Relaxed surfaces of LiCuO2 (P21/c)

Miller indices refer to the conventional cell with roughly a = 4.9 Å, b = 6.1 Å, c = 4.9 Å, beta = 104.2°. A slab's termination, or an adsorbate's site, needn't be the most stable one. Unless it was free, the lattice is the bulk crystal's, which may come from another functional.

A (111) slab (16 Cu, 16 Li and 32 O atoms), relaxed in r2SCAN:
64
Lattice="7.7435 0 0 3.8331 6.7807 0 0 0 24.1695" pbc="T T F"
O 0.788 1.291 7.114
Cu 6.744 1.443 7.254
Li 2.861 1.493 7.256
O 4.942 1.582 7.287
O 10.667 6.196 7.709
Cu 4.762 6.361 7.755
Li 8.625 6.317 7.913
O 6.583 6.487 8.012
Cu 2.895 4.426 8.252
O 8.838 4.375 8.3
O 4.727 4.651 8.347
Li 6.807 4.491 8.423
O 6.689 2.41 8.821
O 3.028 2.672 8.848
Cu 4.853 2.422 8.936
Li 8.741 2.484 8.883
Cu 2.845 0.282 9.793
O 4.686 0.037 9.866
Li 6.745 0.258 9.877
O 1.02 0.493 9.937
Li 4.755 5.023 10.431
Cu 8.642 5.058 10.45
O 6.793 4.843 10.478
O 4.947 2.952 10.712
O 10.479 5.196 10.731
Li 2.909 3.097 11.012
Cu 6.782 3.076 10.979
O 8.598 3.326 11.087
O 2.809 0.907 11.527
O 6.899 1.347 11.631
Li 4.856 1.029 11.685
Cu 0.984 1.081 11.675
O 4.678 5.434 12.538
Cu 10.593 5.7 12.495
Li 6.72 5.752 12.485
O 8.768 5.874 12.642
O 2.978 3.455 13.082
Cu 4.795 3.704 13.191
Li 8.667 3.684 13.158
O 1.098 1.585 13.438
O 6.63 3.829 13.458
Cu 2.935 1.723 13.72
Li 6.822 1.758 13.739
O 4.784 1.937 13.692
O 10.556 6.288 14.232
Li 4.832 6.522 14.292
O 6.891 6.744 14.303
Cu 8.732 6.499 14.377
Cu 6.723 4.359 15.234
O 8.549 4.108 15.321
Li 2.836 4.297 15.286
O 4.887 4.371 15.349
Li 4.769 2.29 15.747
O 6.85 2.13 15.823
O 2.739 2.406 15.869
Cu 8.682 2.355 15.918
O 4.994 0.294 16.158
Li 2.951 0.464 16.257
Cu 6.815 0.42 16.415
O 0.91 0.585 16.461
O 6.635 5.199 16.882
Cu 4.833 5.338 16.916
Li 8.715 5.287 16.913
O 10.789 5.489 17.055

A (11-1) slab (16 Cu, 16 Li and 32 O atoms), relaxed in r2SCAN:
64
Lattice="6.0371 0 0 -2.9689 7.2011 0 0 0 27.478" pbc="T T F"
O -0.571 7.187 7.208
Li 0.912 1.137 7.804
O 0.802 4.834 7.833
Cu 3.572 1.126 7.897
O 5.092 2.025 8.394
Cu -0.62 5.834 8.432
O 2.188 2.445 8.516
Li 2.217 5.856 8.66
Cu 0.76 3.519 9.1
O -2.066 6.717 9.188
Li 3.735 3.447 9.301
O 4.033 0.049 9.354
O -0.6 4.589 9.765
Cu 5.245 1.214 10.052
Li 2.159 1.259 10.133
O 2.514 4.868 10.344
O 0.539 2.356 10.587
Cu -2.165 5.983 10.893
Li 0.838 6.044 10.96
O 3.66 2.6 11.099
O -0.848 7.068 11.6
O 5.081 0.427 11.729
Li -0.651 3.68 11.668
Cu 2.338 3.698 11.759
Li 0.661 1.449 12.507
Cu 3.707 1.41 12.488
O 0.979 4.698 12.513
O -2.113 5.238 12.575
O 2.378 2.503 13.15
Cu -0.808 6.317 13.286
Li 2.212 6.271 13.295
O -0.555 2.823 13.597
O 3.524 0.215 13.881
Cu 0.808 3.923 14.192
Li 3.825 3.968 14.183
O 0.591 0.535 14.328
O 2.113 5.001 14.903
Li 2.308 1.59 14.971
Cu 5.299 1.629 14.99
O -0.979 5.542 14.965
O 3.925 2.612 15.749
Cu -2.338 6.542 15.719
Li 0.651 6.56 15.81
O 0.848 3.171 15.878
O 5.346 0.439 16.379
Li -0.838 4.195 16.518
Cu 2.165 4.257 16.585
O 2.43 0.682 16.891
O 3.523 5.371 17.134
Li 0.81 1.779 17.345
Cu 3.761 1.824 17.426
O 0.6 5.65 17.713
O -1.064 2.989 18.124
Li 2.302 6.793 18.177
O 2.066 3.522 18.29
Cu -0.76 6.721 18.378
Li 3.82 4.383 18.818
O 0.781 0.594 18.962
Cu 0.62 4.406 19.046
O 3.914 1.014 19.084
Cu -0.603 1.912 19.581
O -0.802 5.405 19.645
Li 2.057 1.902 19.674
O 0.571 3.053 20.27

A (100) slab (12 Cu, 12 Li and 24 O atoms), relaxed in r2SCAN:
48
Lattice="4.9398 0 0 0 6.0719 0 0 0 27.81" pbc="T T F"
O 4.933 3.997 7.159
O 2.463 5.111 7.159
Li 3.299 0.537 8.099
Li 0.829 2.499 8.099
Cu 3.361 3.822 8.064
Cu 0.891 5.286 8.064
O 1.598 0.655 8.975
O 4.068 2.381 8.975
O 1.956 3.579 9.255
O 4.426 5.529 9.255
Cu 0.276 0.785 10.26
Cu 2.746 2.251 10.26
Li 0.34 3.809 10.471
Li 2.81 5.299 10.471
O 3.676 1 11.273
O 1.206 2.036 11.273
O 3.727 4.041 11.803
O 1.257 5.066 11.803
Li 2.151 0.742 12.639
Li 4.621 2.294 12.639
Cu 2.182 3.808 12.802
Cu 4.652 5.3 12.802
O 0.498 0.524 13.844
O 2.968 2.512 13.844
O 0.782 3.56 13.966
O 3.252 5.547 13.966
Cu 4.037 0.772 15.008
Cu 1.567 2.264 15.008
Li 4.068 3.778 15.171
Li 1.598 5.33 15.171
O 2.493 1.006 16.007
O 0.023 2.03 16.007
O 2.544 4.036 16.537
O 0.074 5.072 16.537
Li 0.94 0.773 17.339
Li 3.41 2.263 17.339
Cu 1.004 3.821 17.55
Cu 3.474 5.287 17.55
O 4.264 0.543 18.555
O 1.794 2.493 18.555
O 4.622 3.69 18.835
O 2.152 5.417 18.835
Cu 2.858 0.786 19.746
Cu 0.388 2.25 19.746
Li 2.921 3.573 19.711
Li 0.451 5.535 19.711
O 1.286 0.961 20.651
O 3.756 2.075 20.651

A (131) slab (28 Cu, 28 Li and 56 O atoms), relaxed in r2SCAN:
112
Lattice="7.7435 0 0 3.7557 10.9022 0 0 0 25.7388" pbc="T T F"
O 6.852 2.478 7.245
Li 4.795 2.189 7.417
Cu 0.922 2.346 7.365
O 2.711 2.098 7.5
O 8.567 4.27 7.639
Li 2.918 4.186 7.849
Cu 6.725 4.242 7.753
O 2.748 6.174 7.939
O 4.917 4.114 7.998
O 6.86 6.143 8.195
Cu 8.739 6.141 8.195
Li 4.705 6.167 8.183
O 4.896 8.074 8.367
Cu 6.678 8.07 8.386
Li 2.893 8.085 8.5
O 8.525 8.189 8.556
O 6.739 9.862 8.73
Cu 8.558 10.07 8.83
Li 4.707 9.949 8.914
O 4.67 1.027 9.031
O 10.386 10.13 9.117
Cu 2.854 1.381 9.195
Li 6.724 1.451 9.276
O 1.028 1.543 9.438
O 6.665 3.616 9.812
Cu 4.861 3.685 9.823
Li 8.716 3.659 9.857
O 3.024 3.899 9.895
O 8.807 5.681 10.145
Cu 2.891 5.722 10.218
Li 6.74 5.698 10.276
O 4.71 5.89 10.395
O 2.889 7.518 10.591
Cu 4.732 7.712 10.64
Li 8.585 7.691 10.649
O 4.601 9.545 10.886
Cu 10.506 9.775 10.946
O 2.826 0.949 10.993
O 6.564 7.681 10.952
Li 6.652 9.781 10.958
O 8.687 9.835 11.181
Li 4.849 1.045 11.286
Cu 1.01 1.088 11.26
O 6.933 1.36 11.429
O 4.936 3.161 11.613
Cu 6.802 3.185 11.834
Li 2.898 3.255 11.843
O 8.627 3.401 12.002
O 6.795 4.997 12.287
Li 4.751 5.243 12.37
Cu 8.621 5.218 12.364
O 2.699 5.219 12.671
O 8.496 7.042 12.664
Li 2.807 7.316 12.746
Cu 6.672 7.285 12.748
O 10.483 9.457 12.774
O 4.849 7.334 12.965
Li 4.781 9.474 12.993
Cu 8.661 9.506 12.991
O 1.134 0.67 13.068
O 6.836 9.749 13.075
Li 6.826 0.646 13.368
Cu 2.955 0.671 13.375
O 4.781 0.891 13.451
O 2.949 2.487 13.737
Li 0.935 2.633 13.896
Cu 4.774 2.703 13.905
O 6.64 2.728 14.126
O 4.644 4.528 14.31
Cu 2.823 4.801 14.479
Li 6.728 4.843 14.453
O 6.645 6.956 14.558
O 8.751 4.94 14.746
Cu 4.826 7.016 14.793
Li 8.68 7.009 14.781
O 8.769 9.11 14.787
O 2.988 7.246 14.853
Li 6.747 9.1 15.09
Cu 10.601 9.079 15.099
O 4.7 9.272 15.148
O 10.622 10.9 15.344
Cu 0.942 0.167 15.521
Li 4.837 0.191 15.463
O 2.77 0.208 15.593
O 0.809 1.989 15.844
Li 2.86 2.23 15.882
Cu 6.715 2.204 15.916
O 4.912 2.272 15.926
O 2.805 4.346 16.3
Li 4.852 4.437 16.463
Cu 8.722 4.507 16.544
O 4.946 6.661 16.622
O 6.907 4.862 16.707
Li 2.881 6.841 16.824
Cu 6.774 6.721 16.909
O 8.593 6.929 17.009
O 6.808 8.601 17.183
Li 4.696 8.706 17.239
Cu 8.654 8.72 17.353
O 10.436 8.717 17.371
Cu 6.594 10.65 17.544
O 8.472 10.648 17.544
Li 10.627 10.623 17.556
O 6.659 1.774 17.741
O 4.841 10.616 17.8
Li 0.915 1.703 17.889
Cu 4.852 1.647 17.986
O 3.009 1.619 18.1
O 8.865 3.791 18.239
Li 6.782 3.7 18.322
Cu 2.911 3.542 18.374
O 4.724 3.411 18.494

A (10-2) slab (20 Cu, 20 Li and 40 O atoms), relaxed in r2SCAN:
80
Lattice="6.0719 0 0 0 9.8029 0 0 0 25.8255" pbc="T T F"
O 2.156 2.902 7.164
O 0.88 7.803 7.164
Li 0.742 4.178 7.683
Li 2.294 9.079 7.683
Cu 3.413 4.033 7.781
Cu 5.695 8.934 7.781
O 4.164 0.02 8.211
O 0.865 0.569 8.188
O 4.944 4.921 8.211
O 2.171 5.471 8.188
Cu 2.156 1.821 8.644
Cu 0.88 6.722 8.644
Li 5.31 1.61 8.76
Li 3.798 6.511 8.76
O 3.695 2.743 9.05
O 5.413 7.645 9.05
O 0.476 3.194 9.435
O 2.56 8.096 9.435
Cu 5.26 4.398 9.953
Li 2.216 4.716 10.041
Cu 3.847 9.3 9.953
Li 0.82 9.617 10.041
O 2.062 1.261 10.451
O 0.974 6.162 10.451
O 5.077 0.709 10.612
O 4.031 5.611 10.612
Li 3.753 2.263 11.093
Cu 0.781 2.446 11.093
Li 5.355 7.164 11.093
Cu 2.255 7.347 11.093
O 5.562 3.654 11.606
O 3.545 8.555 11.606
O 2.537 3.83 11.817
O 0.499 8.731 11.817
Li 2.334 0.325 12.337
Li 0.702 5.226 12.337
Cu 5.3 0.145 12.351
Cu 3.807 5.047 12.351
O 1.03 1.866 12.836
O 2.006 6.767 12.836
O 4.066 1.359 12.989
O 5.042 6.26 12.989
Li 5.37 2.9 13.489
Cu 2.264 3.079 13.475
Li 3.738 7.801 13.489
Cu 0.772 7.981 13.475
O 3.535 4.296 14.009
O 5.573 9.198 14.009
O 0.51 4.472 14.22
O 2.526 9.373 14.22
Cu 3.817 0.779 14.732
Li 0.717 0.962 14.732
Cu 5.291 5.68 14.732
Li 2.319 5.863 14.732
O 2.041 2.515 15.214
O 0.995 7.417 15.214
O 5.097 1.964 15.375
O 4.01 6.865 15.375
Li 3.856 3.41 15.784
Li 5.252 8.312 15.784
Cu 0.811 3.728 15.872
Cu 2.225 8.629 15.872
O 3.512 0.03 16.39
O 5.596 4.932 16.39
O 0.659 0.481 16.776
O 2.377 5.383 16.776
Li 2.274 1.615 17.065
Li 0.762 6.516 17.065
Cu 5.192 1.404 17.181
Cu 3.916 6.305 17.181
O 3.901 2.655 17.638
O 1.128 3.205 17.614
O 5.207 7.557 17.638
O 1.908 8.106 17.614
Cu 2.659 4.093 18.044
Cu 0.377 8.995 18.044
Li 5.33 3.948 18.143
Li 3.778 8.85 18.143
O 5.192 0.323 18.662
O 3.916 5.224 18.662

A (101) slab (16 Cu, 16 Li and 32 O atoms), relaxed in r2SCAN:
64
Lattice="6.0719 0 0 0 7.7435 0 0 0 26.081" pbc="T T F"
O 3.694 0.846 7.272
Li 3.731 2.903 7.32
O 3.982 4.988 7.292
Cu 3.81 6.786 7.3
Cu 2.259 0.945 8.435
O 2.203 2.736 8.446
O 2.35 6.84 8.398
Li 2.351 4.715 8.581
Cu 5.295 4.859 8.564
O 5.456 6.697 8.613
Li 5.22 1.03 8.68
O 5.085 3.047 8.751
O 0.939 0.83 9.706
Li 0.754 2.86 9.811
O 0.585 4.902 9.78
Cu 0.787 6.73 9.838
Cu 3.801 2.946 10.104
O 3.6 4.788 10.207
Li 3.774 6.803 10.179
O 4.031 1.105 10.291
O 2.005 6.622 11.26
O 2.543 2.98 11.448
Li 2.293 0.931 11.477
Cu 2.268 4.797 11.47
Cu 5.308 0.99 11.607
Li 5.33 4.848 11.596
O 5.547 2.814 11.66
O 5.077 6.902 11.746
O 1.002 4.676 12.801
O 0.556 1.018 12.881
Li 0.732 6.715 12.944
Cu 0.788 2.841 12.955
Li 3.768 2.906 13.137
Cu 3.824 6.781 13.125
O 3.592 0.86 13.2
O 4.038 4.945 13.28
O 2.041 2.719 14.335
O 2.511 6.807 14.421
Cu 2.272 0.888 14.474
Li 2.294 4.773 14.485
Li 5.329 0.946 14.604
Cu 5.304 4.824 14.611
O 5.579 6.641 14.633
O 5.041 2.999 14.821
O 0.995 0.773 15.79
Li 0.738 2.818 15.902
O 0.564 4.833 15.874
Cu 0.765 6.675 15.977
Cu 3.823 2.891 16.243
O 3.621 4.72 16.301
Li 3.79 6.761 16.27
O 3.975 1.048 16.375
O 2.049 6.574 17.33
Li 2.184 0.848 17.401
O 2.42 2.924 17.468
Cu 2.259 4.763 17.517
Li 5.387 4.906 17.5
Cu 5.295 0.933 17.646
O 5.238 6.885 17.635
O 5.386 2.782 17.683
O 0.658 1.032 18.809
Cu 0.774 2.836 18.781
O 0.946 4.633 18.789
Li 0.695 6.719 18.761

A (12-2) slab (24 Cu, 24 Li and 48 O atoms), relaxed in r2SCAN:
96
Lattice="7.8275 0 0 -1.6153 9.6688 0 0 0 25.9208" pbc="T T F"
O 4.81 2.018 7.216
O 6.457 4.241 7.238
Li 6.377 0.799 7.573
Cu 0.168 3.453 7.704
O -1.535 9.298 7.938
O 1.657 2.45 7.951
Cu 3.626 1.253 8.3
Cu 5.215 3.442 8.292
Li 0.188 8.467 8.385
Li 6.852 5.688 8.457
O 7.167 2.184 8.786
O 0.743 4.917 8.922
O 2.238 7.25 8.957
O 3.876 9.423 8.998
Cu 0.854 1.249 9.151
Cu 5.421 8.421 9.222
O 2.453 0.359 9.375
Li 2.275 3.704 9.351
O 4.109 2.574 9.491
O 5.398 4.775 9.537
Li 3.821 6.123 9.475
O -0.926 7.351 9.52
Cu 1.148 6.299 10.083
Cu 2.709 8.584 10.142
Li 5.977 1.336 10.227
Li -0.304 3.884 10.284
O 4.709 7.451 10.635
O 0.049 0.562 10.754
O 3.102 4.914 10.831
O 1.478 2.785 10.897
Cu 6.247 6.511 11.045
Li 3.153 1.544 11.115
Cu 4.675 3.962 11.066
Li 0.002 8.956 11.142
O 1.624 7.642 11.271
O 4.707 0.19 11.444
O -0.015 5.571 11.357
O 6.192 2.977 11.487
Cu 0.392 1.843 12.034
Li 5.033 9.104 11.985
Cu 1.961 4.14 12.075
Li 3.528 6.585 12.072
O 4 3.064 12.53
O 5.466 5.801 12.571
O 2.39 0.474 12.684
O -0.908 8.058 12.709
Li 0.749 6.732 12.91
Cu 5.499 2.088 12.954
Li 7.056 4.51 13.011
Cu 2.306 9.155 12.967
O 7.031 1.1 13.236
O 0.885 3.184 13.212
O 2.339 5.442 13.35
O 3.805 8.178 13.39
Li 4.276 4.657 13.849
Cu 5.844 7.102 13.846
Li 2.772 2.139 13.936
Cu -0.415 9.399 13.887
O 1.613 8.266 14.434
O 4.713 1.383 14.477
O -0.007 5.672 14.564
O 6.181 3.6 14.65
Li 6.267 0.03 14.806
Li -0.025 2.287 14.778
Cu 1.558 4.731 14.875
Cu 3.13 7.281 14.855
O 6.327 8.457 15.024
O 4.702 6.329 15.09
O 1.543 1.012 15.167
O 3.096 3.791 15.285
Li 0.282 7.358 15.637
Li 3.443 0.238 15.694
Cu 5.096 2.658 15.779
Cu 6.657 4.944 15.838
O 0.903 3.892 16.401
Li 3.984 5.119 16.446
O 2.406 6.468 16.384
O 3.696 8.669 16.43
O 6.967 1.215 16.546
Li 5.53 7.538 16.57
Cu 2.383 2.821 16.699
Cu 0.738 0.325 16.77
O 3.928 1.82 16.923
O 5.566 3.993 16.964
O -0.766 6.326 16.999
O 0.637 9.059 17.135
Li -0.21 2.775 17.536
Li 0.953 5.555 17.463
Cu 5.795 0.321 17.62
Cu 2.59 7.8 17.628
O 1.512 1.945 17.983
O 6.148 8.792 17.97
Cu -0.191 7.789 18.216
Li 3.043 0.775 18.348
O 1.348 7.002 18.682
O 2.994 9.224 18.704
